PbMoF6 (R-3m)

This crystal was built from SrMoF6 (R-3m; itself a constructed crystal) by replacing Sr by Pb.

VASP relaxed the cell in r2SCAN, with PBE PAW potentials (F, Mo_sv, Pb_d), a 520 eV cutoff, Gaussian smearing of 0.1 eV. A copy was also relaxed with PBEsol (Quantum ESPRESSO) and the machine-learned potential SevenNet-0.

Computing times, on virtual CPUs of a shared Intel Xeon server
Method | k-points | One run
r2SCAN (VASP) | 8×8×8 | not given
r2SCAN (GPAW) | 8×8×8 | 3.4 min on 8 CPUs
PBEsol (Quantum ESPRESSO) | 8×8×8 | not given
r2SCAN+rVV10 (VASP) | 8×8×8 | not given
MS-B86bl (VASP) | 8×8×8 | not given
SevenNet-0 | n/a | under 1 s on 1 CPU
One run is the wall time to compute the 8-atom cell from scratch, at fixed geometry with those k-points, plus any analysis of its bands, orbitals and charges, which differs between methods.

A machine-learned potential finds that this structure, once disturbed, distorts and gains at least 34 meV per atom. r2SCAN tends to overstate a metal's moments. r2SCAN often misses the gap of magnetic compounds like this one. The density of states is a broadened average over interpolated bands, and can be 20% or more from the value at the Fermi level itself. Bulk PbMoF6 was computed with parallel spins. At its relaxed geometry under PBEsol, one antiparallel start ends about 25 meV per magnetic atom higher, and no other order was tried. That test may not hold for r2SCAN, which finds much larger moments.

The crystal is trigonal (R-3m). Its primitive cell in POSCAR format:
PbMoF6
1.0
3.6382 2.1005 2.4131
-3.6382 2.1005 2.4131
0 -4.2011 2.4131
F Pb Mo
6 1 1
Direct
0.7907 0.4263 0.7907
0.2093 0.5737 0.2093
0.7907 0.7907 0.4263
0.2093 0.2093 0.5737
0.4263 0.7907 0.7907
0.5737 0.2093 0.2093
0 0 0
0.5 0.5 0.5

Property | r2SCAN | PBEsol | SevenNet-0
Formation energy (eV/atom) | −2.635 | −2.363 | n/a
Spin moment per atom (μB) | 0.25 | 0.25 | n/a
Volume per atom (Å³) | 13.83 | 13.73 | 14.63
Density of states at E_F (states/eV per atom) | 0.92 | 0.90 | n/a

It has no band gap in r2SCAN, and the states at the Fermi level are mainly Mo d. The hybrid HSE06 in the program VASP has no result, as it failed a test of convergence. PBEsol+DMFT in the program w2dynamics has no result, as its self-consistent loop didn't settle.

At 0 K, SevenNet-0 finds it unstable against strain.